Relaxed surfaces of Se2Bi2Te (R3m)

Miller indices refer to the conventional cell with roughly a = 4.2 Å, c = 29.2 Å. A slab's termination, or an adsorbate's site, needn't be the most stable one. Unless it was free, the lattice is the bulk crystal's, which may come from another functional.

A (0001) slab (4 Bi, 4 Se and 2 Te atoms), relaxed in r2SCAN+rVV10 with the first 4 atoms held:
10
Lattice="4.2233 0 0 -2.1116 3.6575 0 0 0 31.5737" pbc="T T F"
Bi 0 0 12.536
Te 2.112 1.219 14.323
Se 0 2.438 17.251
Bi 0 0 18.771
Se 0 0 7.246
Bi 2.112 1.219 8.749
Se 0 2.438 10.65
Se 2.112 1.219 20.662
Bi 0 2.438 22.554
Te 0 0 24.343

A (11-20) slab (12 Bi, 12 Se and 6 Te atoms), relaxed in r2SCAN+rVV10:
30
Lattice="7.315 0 0 2.4383 10.0211 0 0 0 25.0182" pbc="T T F"
Te 2.288 3.459 6.943
Bi 4.689 1.848 7.239
Se 7.408 6.649 7.302
Se 2.457 9.966 7.256
Bi 5.143 8.075 7.389
Se 3.708 0.027 9.086
Bi 1.071 1.866 9.059
Bi 8.738 8.204 9.115
Te 5.958 3.628 9.184
Se 3.82 6.658 9.286
Te 2.364 3.739 11.4
Se 7.295 0.067 11.485
Se 7.276 6.657 11.536
Bi 4.815 2.017 11.584
Bi 4.894 8.166 11.636
Bi 1.157 2.017 13.434
Bi 8.551 8.166 13.383
Se 3.637 0.067 13.533
Se 3.619 6.657 13.482
Te 6.021 3.739 13.618
Se 7.477 6.658 15.732
Te 2.301 3.628 15.834
Se 0.05 0.027 15.932
Bi 5.081 8.204 15.903
Bi 4.729 1.866 15.959
Bi 8.8 8.075 17.629
Se 3.75 6.649 17.716
Bi 1.032 1.848 17.78
Se 6.115 9.966 17.762
Te 5.946 3.459 18.075

A (0 1 -1 11) slab (12 Bi, 12 Se and 6 Te atoms), relaxed in r2SCAN+rVV10 with the first 13 atoms held:
30
Lattice="4.2233 0 0 2.1116 16.7413 0 0 0 28.1691" pbc="T T F"
Se 2.112 14.843 11.609
Bi 4.223 16.73 12.096
Te 2.112 9.184 12.182
Se 4.223 2.083 12.863
Bi 2.112 4.208 13.67
Se 4.223 11.914 13.798
Bi 2.112 13.8 14.286
Te 4.223 6.254 14.371
Se 4.223 15.895 15.052
Bi 4.223 1.278 15.859
Se 2.112 8.984 15.987
Bi 4.223 10.87 16.475
Te 2.112 3.324 16.56
Se 4.223 3.881 7.311
Bi 2.112 5.828 7.98
Se 4.223 7.825 8.542
Se 2.112 0.882 9.388
Bi 2.112 10.309 9.415
Bi 4.223 2.762 9.804
Te 4.223 12.253 9.882
Se 2.112 4.966 10.587
Bi 4.223 7.181 11.388
Se 2.112 12.988 17.371
Se 4.223 6.1 18.063
Bi 4.223 15.218 18.168
Bi 2.112 7.803 18.506
Te 4.223 0.511 18.803
Se 4.223 10.102 19.358
Bi 2.112 12.053 19.961
Te 4.223 14.145 20.906

A (01-18) slab (12 Bi, 12 Se and 6 Te atoms), relaxed in r2SCAN+rVV10 with the first 10 atoms held:
30
Lattice="4.2233 0 0 0 13.9839 0 0 0 29.0172" pbc="T T F"
Se 0 13.625 12.472
Bi 2.112 1.581 12.658
Se 0 3.77 13.088
Bi 2.112 5.995 13.552
Te 0 8.125 13.924
Se 2.112 11.074 15.093
Bi 0 13.014 15.279
Se 2.112 1.219 15.709
Bi 0 3.444 16.173
Te 2.112 5.574 16.545
Se 0 4.645 7.319
Bi 2.112 6.667 7.666
Se 0 8.741 7.897
Bi 2.112 11.335 8.279
Te 0 13.327 8.44
Se 2.112 2.055 9.843
Bi 0 3.978 9.973
Se 2.112 6.272 10.374
Bi 0 8.602 10.789
Te 2.112 10.716 11.189
Se 0 8.441 17.699
Bi 2.112 10.364 17.985
Se 0 12.596 18.471
Bi 2.112 0.996 18.851
Te 0 3.089 19.207
Se 2.112 5.912 20.21
Bi 0 7.67 20.367
Se 2.112 10.064 20.876
Bi 0 12.144 21.169
Te 2.112 0.351 21.742
